Computed properties of WRu4Al3 (Cmmm)

WRu4Al3 was built from MoRu4Al3 (I4/mmm; itself a constructed crystal) by rearranging the Al and Mo atoms into a pattern of space group Cmmm, then replacing Mo by W.

How was it computed?
We optimised the atoms and lattice with plane-wave r2SCAN in VASP, keeping the symmetry. For comparison we relaxed it with PBEsol (VASP) and the machine-learned potential PET-MAD-S 1.6.

Computing times, on virtual CPUs of a shared Intel Xeon server
Method | k-points | One run
r2SCAN (VASP) | 6×6×6 | not given
r2SCAN (GPAW) | 6×6×6 | 9.3 min on 8 CPUs
PBEsol (VASP) | 6×6×6 | not given
PET-MAD-S 1.6 | n/a | under 1 s on 1 CPU
One run is the wall time to compute the 16-atom cell from scratch, at fixed geometry with those k-points, plus any analysis of its bands, orbitals and charges, which differs between methods.

The density of states is a broadened average over interpolated bands, and can be 20% or more from the value at the Fermi level itself.

Where are the atoms?
The crystal is orthorhombic (Cmmm). Its primitive cell in extended XYZ format, in Å:
16
Lattice="-4.2614 4.2614 0 -4.256 -4.256 0 2.128 2.128 6.041" pbc="T T T"
Al 0 0 6.03
Al -4.259 0.003 6.004
Al 0 0 3.031
Al -4.259 0.003 3.057
Al -2.131 2.131 2.998
Al -4.259 0.003 0.022
W -2.128 -2.128 2.988
W 0 0 0.032
Ru -4.252 2.124 1.51
Ru -4.265 -2.119 1.51
Ru -2.132 4.257 4.531
Ru -2.129 0.004 4.531
Ru -6.38 -0.004 1.51
Ru -2.137 0.009 1.51
Ru -4.257 2.132 4.531
Ru -0.004 2.129 4.531

What does the calculation predict?
Property | Method and value
Volume per atom (Å³) | r2SCAN gives 13.70, PBEsol gives 13.56, PET-MAD-S 1.6 gives 13.72
Bulk modulus (GPa) | PET-MAD-S 1.6 gives 208
Density of states within 0.4 eV of E_F (states/eV per atom) | r2SCAN gives 0.27, PBEsol gives 0.32

It has no band gap in r2SCAN, and the states at the Fermi level are mainly Ru d.

What is known of its stability?
At 0 K, PET-MAD-S 1.6 finds no imaginary vibration at the zone centre.